Relaxed structures from a DFT study of RuO(EtCp) adsorbed on Ru(10-11)

They can include metastable forms and reference structures, such as a clean host or a free molecule. Learned potentials proposed many of the starting structures, and made any amorphous part.

A slab (C7H9ORu57), relaxed in rev-vdW-DF2 with the first 28 atoms held:
74
Lattice="9.7555 0 0 -4.8777 9.4871 0 0 0 25" pbc="T T F"
Ru 3.493 0 6
Ru 8.371 1.355 6
Ru 3.493 2.711 6
Ru -1.385 4.066 6
Ru 3.493 5.421 6
Ru -1.385 6.777 6
Ru 3.493 8.132 6
Ru 0.866 0 6.343
Ru 5.743 1.355 6.343
Ru 0.866 2.711 6.343
Ru 5.744 4.066 6.343
Ru 0.866 5.421 6.343
Ru 5.744 6.777 6.343
Ru 0.866 8.132 6.343
Ru 7.241 0 8.058
Ru 2.363 1.355 8.058
Ru 7.241 2.711 8.058
Ru 2.363 4.066 8.058
Ru -2.515 5.421 8.058
Ru 2.363 6.777 8.058
Ru -2.515 8.132 8.058
Ru 4.614 0 8.401
Ru -0.264 1.355 8.401
Ru 4.614 2.711 8.401
Ru -0.264 4.066 8.401
Ru 4.614 5.421 8.401
Ru -0.264 6.777 8.401
Ru 4.614 8.132 8.401
Ru 1.234 0.012 10.14
Ru 6.108 1.366 10.149
Ru 1.231 2.707 10.145
Ru 6.105 4.075 10.123
Ru 6.099 6.792 10.146
Ru 1.223 8.152 10.15
Ru 1.21 5.429 10.152
Ru 8.351 0.004 10.479
Ru 3.482 1.349 10.504
Ru 8.35 2.72 10.477
Ru 3.475 4.055 10.486
Ru -1.412 5.427 10.483
Ru 3.472 6.781 10.48
Ru -1.411 8.134 10.495
Ru 0.143 1.362 12.129
Ru 0.126 4.064 12.138
Ru 5.002 5.425 12.127
Ru 0.145 6.753 12.127
Ru 5.023 8.145 12.14
Ru 5.008 2.731 12.175
Ru 0.141 9.479 12.292
Ru 7.252 1.358 12.44
Ru 7.207 4.064 12.414
Ru 2.34 5.428 12.415
Ru -2.557 6.738 12.42
Ru 2.365 8.116 12.427
Ru 2.341 2.787 12.472
Ru -2.538 9.463 12.556
O -1.046 9.036 13.835
Ru 3.813 1.503 14.175
H 7.25 1.033 14.75
H 6.746 3.528 15.018
H 4.2 4.368 15.02
C 4.046 3.374 15.435
H 1.802 3.214 15.539
H 8.534 1.916 15.623
C 7.483 1.601 15.68
C 2.778 2.765 15.707
C 5.093 2.476 15.838
C 6.554 2.799 15.831
C 4.455 1.296 16.329
C 3.033 1.47 16.26
H 2.283 0.738 16.55
H 7.379 0.882 16.508
H 4.962 0.391 16.659
H 6.787 3.332 16.772

A slab (C7H9ORu57), relaxed in rev-vdW-DF2 with the first 28 atoms held:
74
Lattice="9.7555 0 0 -4.8777 9.4871 0 0 0 25" pbc="T T F"
Ru 3.493 0 6
Ru 8.371 1.355 6
Ru 3.493 2.711 6
Ru -1.385 4.066 6
Ru 3.493 5.421 6
Ru -1.385 6.777 6
Ru 3.493 8.132 6
Ru 0.866 0 6.343
Ru 5.743 1.355 6.343
Ru 0.866 2.711 6.343
Ru 5.744 4.066 6.343
Ru 0.866 5.421 6.343
Ru 5.744 6.777 6.343
Ru 0.866 8.132 6.343
Ru 7.241 0 8.058
Ru 2.363 1.355 8.058
Ru 7.241 2.711 8.058
Ru 2.363 4.066 8.058
Ru -2.515 5.421 8.058
Ru 2.363 6.777 8.058
Ru -2.515 8.132 8.058
Ru 4.614 0 8.401
Ru -0.264 1.355 8.401
Ru 4.614 2.711 8.401
Ru -0.264 4.066 8.401
Ru 4.614 5.421 8.401
Ru -0.264 6.777 8.401
Ru 4.614 8.132 8.401
Ru 6.113 4.075 10.125
Ru 1.236 8.136 10.128
Ru 6.091 1.36 10.158
Ru 1.232 2.725 10.153
Ru 1.218 5.422 10.151
Ru 6.099 6.791 10.15
Ru -3.647 9.486 10.151
Ru 8.366 0.019 10.495
Ru 3.471 1.358 10.474
Ru -1.387 2.705 10.493
Ru 3.493 4.077 10.474
Ru -1.411 5.436 10.485
Ru 3.465 6.773 10.482
Ru -1.384 8.128 10.474
Ru 0.093 4.096 12.142
Ru 5.022 5.425 12.133
Ru 0.146 6.788 12.14
Ru 4.974 8.109 12.139
Ru 4.981 0.004 12.175
Ru 0.123 1.363 12.174
Ru 4.983 2.716 12.176
Ru 7.235 1.36 12.424
Ru 7.207 4.068 12.417
Ru 2.34 5.403 12.418
Ru -2.536 6.803 12.422
Ru 2.335 8.142 12.419
Ru 2.345 2.772 12.524
Ru -2.536 9.432 12.522
O 1.782 1.361 13.882
Ru 3.822 1.35 14.148
H 6.675 1.826 15.013
H 5.563 4.329 15.083
H 3.046 4.65 15.084
H 0.782 8.815 15.329
C 5.682 1.58 15.392
C 5.159 0.258 15.584
C 4.729 2.544 15.875
C 4.941 4.024 15.945
C 3.662 4.856 15.978
H 3.9 5.929 15.98
C 3.861 0.392 16.157
C 3.598 1.795 16.326
H -1.699 9.066 16.395
H 2.665 2.218 16.69
H 5.546 4.237 16.847
H 3.051 4.64 16.868

A slab (C7H9ORu57), relaxed in rev-vdW-DF2 with the first 28 atoms held:
74
Lattice="9.7555 0 0 -4.8777 9.4871 0 0 0 25" pbc="T T F"
Ru 3.493 0 6
Ru 8.371 1.355 6
Ru 3.493 2.711 6
Ru -1.385 4.066 6
Ru 3.493 5.421 6
Ru -1.385 6.777 6
Ru 3.493 8.132 6
Ru 0.866 0 6.343
Ru 5.743 1.355 6.343
Ru 0.866 2.711 6.343
Ru 5.744 4.066 6.343
Ru 0.866 5.421 6.343
Ru 5.744 6.777 6.343
Ru 0.866 8.132 6.343
Ru 7.241 0 8.058
Ru 2.363 1.355 8.058
Ru 7.241 2.711 8.058
Ru 2.363 4.066 8.058
Ru -2.515 5.421 8.058
Ru 2.363 6.777 8.058
Ru -2.515 8.132 8.058
Ru 4.614 0 8.401
Ru -0.264 1.355 8.401
Ru 4.614 2.711 8.401
Ru -0.264 4.066 8.401
Ru 4.614 5.421 8.401
Ru -0.264 6.777 8.401
Ru 4.614 8.132 8.401
Ru 1.221 0.014 10.147
Ru 6.103 1.374 10.149
Ru 1.232 2.724 10.139
Ru 6.106 4.076 10.147
Ru 1.231 5.417 10.147
Ru 6.104 6.786 10.125
Ru 1.211 8.139 10.153
Ru 8.351 0.004 10.481
Ru 3.467 1.356 10.491
Ru 8.349 2.717 10.479
Ru 3.479 4.06 10.504
Ru -1.404 5.431 10.476
Ru 3.474 6.765 10.488
Ru -1.412 8.137 10.482
Ru 0.142 1.367 12.14
Ru 0.138 4.074 12.134
Ru 0.129 6.775 12.139
Ru 5.002 8.135 12.128
Ru 0.147 9.464 12.126
Ru 5.008 5.438 12.176
Ru 5.017 2.702 12.287
Ru 7.243 1.346 12.431
Ru 7.251 4.077 12.436
Ru -2.545 6.772 12.411
Ru 2.342 8.14 12.416
Ru -2.557 9.445 12.42
Ru 2.331 2.685 12.549
Ru 2.345 5.497 12.477
O 3.817 2.233 13.818
Ru 3.83 4.186 14.169
H 5.34 6.607 15.047
H 7.162 4.514 15.134
H 6.368 2.088 15.259
H 2.646 6.681 15.31
C 4.716 5.804 15.436
C 3.29 5.846 15.572
C 5.194 4.543 15.941
C 6.628 4.112 16.02
H 7.907 2.359 16.109
C 6.835 2.602 16.116
C 2.87 4.608 16.161
C 4.038 3.819 16.381
H 1.845 4.319 16.379
H 4.041 2.794 16.746
H 7.095 4.61 16.892
H 6.402 2.189 17.04

A slab (C7H9ORu57), relaxed in rev-vdW-DF2 with the first 28 atoms held:
74
Lattice="9.7555 0 0 -4.8777 9.4871 0 0 0 25" pbc="T T F"
Ru 3.493 0 6
Ru 8.371 1.355 6
Ru 3.493 2.711 6
Ru -1.385 4.066 6
Ru 3.493 5.421 6
Ru -1.385 6.777 6
Ru 3.493 8.132 6
Ru 0.866 0 6.343
Ru 5.743 1.355 6.343
Ru 0.866 2.711 6.343
Ru 5.744 4.066 6.343
Ru 0.866 5.421 6.343
Ru 5.744 6.777 6.343
Ru 0.866 8.132 6.343
Ru 7.241 0 8.058
Ru 2.363 1.355 8.058
Ru 7.241 2.711 8.058
Ru 2.363 4.066 8.058
Ru -2.515 5.421 8.058
Ru 2.363 6.777 8.058
Ru -2.515 8.132 8.058
Ru 4.614 0 8.401
Ru -0.264 1.355 8.401
Ru 4.614 2.711 8.401
Ru -0.264 4.066 8.401
Ru 4.614 5.421 8.401
Ru -0.264 6.777 8.401
Ru 4.614 8.132 8.401
Ru 1.236 2.715 10.128
Ru 1.235 8.141 10.125
Ru 1.218 0.001 10.151
Ru 6.099 1.37 10.151
Ru 6.108 4.064 10.15
Ru 1.214 5.426 10.158
Ru 6.11 6.791 10.152
Ru 8.344 0.015 10.484
Ru 3.465 1.352 10.482
Ru -1.383 2.707 10.475
Ru 3.489 4.085 10.495
Ru -1.406 5.424 10.474
Ru 3.491 6.771 10.493
Ru -1.384 8.143 10.474
Ru 5.022 0.004 12.134
Ru 0.146 1.367 12.14
Ru 4.973 2.687 12.139
Ru 4.969 8.163 12.141
Ru 0.104 4.072 12.178
Ru 5.002 5.429 12.175
Ru 0.106 6.782 12.177
Ru 7.219 1.381 12.422
Ru 2.334 2.723 12.42
Ru 2.359 5.427 12.422
Ru 2.329 8.134 12.417
Ru -2.538 9.469 12.419
Ru 7.22 4.008 12.522
Ru -2.534 6.84 12.52
O 6.648 5.427 13.875
Ru -1.066 5.423 14.149
H 1.75 6.038 15.026
H 0.515 8.476 15.108
H -2.013 8.671 15.076
H 0.866 3.488 15.326
C 0.771 5.738 15.403
C 0.316 4.389 15.583
C -0.234 6.647 15.887
H 3.639 0.498 15.994
C -0.101 8.137 15.962
C -1.421 8.902 15.981
C -0.991 4.45 16.151
C -1.325 5.837 16.328
H -1.629 3.602 16.383
H -2.283 6.208 16.686
H 0.481 8.38 16.871
H -2.034 8.649 16.859

A slab (C7H9ORu57), relaxed in rev-vdW-DF2 with the first 28 atoms held:
74
Lattice="9.7555 0 0 -4.8777 9.4871 0 0 0 25" pbc="T T F"
Ru 3.493 0 6
Ru 8.371 1.355 6
Ru 3.493 2.711 6
Ru -1.385 4.066 6
Ru 3.493 5.421 6
Ru -1.385 6.777 6
Ru 3.493 8.132 6
Ru 0.866 0 6.343
Ru 5.743 1.355 6.343
Ru 0.866 2.711 6.343
Ru 5.744 4.066 6.343
Ru 0.866 5.421 6.343
Ru 5.744 6.777 6.343
Ru 0.866 8.132 6.343
Ru 7.241 0 8.058
Ru 2.363 1.355 8.058
Ru 7.241 2.711 8.058
Ru 2.363 4.066 8.058
Ru -2.515 5.421 8.058
Ru 2.363 6.777 8.058
Ru -2.515 8.132 8.058
Ru 4.614 0 8.401
Ru -0.264 1.355 8.401
Ru 4.614 2.711 8.401
Ru -0.264 4.066 8.401
Ru 4.614 5.421 8.401
Ru -0.264 6.777 8.401
Ru 4.614 8.132 8.401
Ru 1.21 0.011 10.146
Ru 6.098 1.367 10.145
Ru 1.233 2.713 10.14
Ru 6.111 4.071 10.144
Ru 1.232 5.431 10.14
Ru 6.098 6.779 10.143
Ru 1.21 8.134 10.148
Ru 8.345 0.001 10.486
Ru 3.481 1.375 10.495
Ru 8.346 2.711 10.476
Ru 3.483 4.071 10.513
Ru -1.41 5.429 10.476
Ru 3.48 6.768 10.494
Ru -1.406 8.145 10.489
Ru 5.003 0.011 12.145
Ru 0.119 1.358 12.14
Ru 0.135 4.068 12.126
Ru 0.116 6.782 12.142
Ru 5.007 8.134 12.141
Ru 5.013 5.443 12.244
Ru 5.014 2.709 12.251
Ru 2.326 0.004 12.42
Ru 7.245 1.316 12.423
Ru 7.329 4.073 12.45
Ru -2.511 6.835 12.426
Ru 2.326 8.138 12.421
Ru 2.322 2.648 12.46
Ru 2.32 5.487 12.455
O 5.675 4.091 13.697
Ru 3.702 4.073 14.171
H 2.883 7.667 14.781
H 1.216 2.855 15.229
H 1.374 5.554 15.278
C 2.082 3.434 15.54
C 2.169 4.87 15.568
H 4.97 6.735 15.877
C 3.057 7.748 15.874
C 3.316 2.906 16.045
H 3.574 1.854 16.134
C 3.456 5.244 16.087
H 3.508 8.733 16.056
C 3.977 6.628 16.348
C 4.154 4.018 16.358
H 2.076 7.716 16.371
H 5.191 3.953 16.686
H 4.146 6.727 17.436
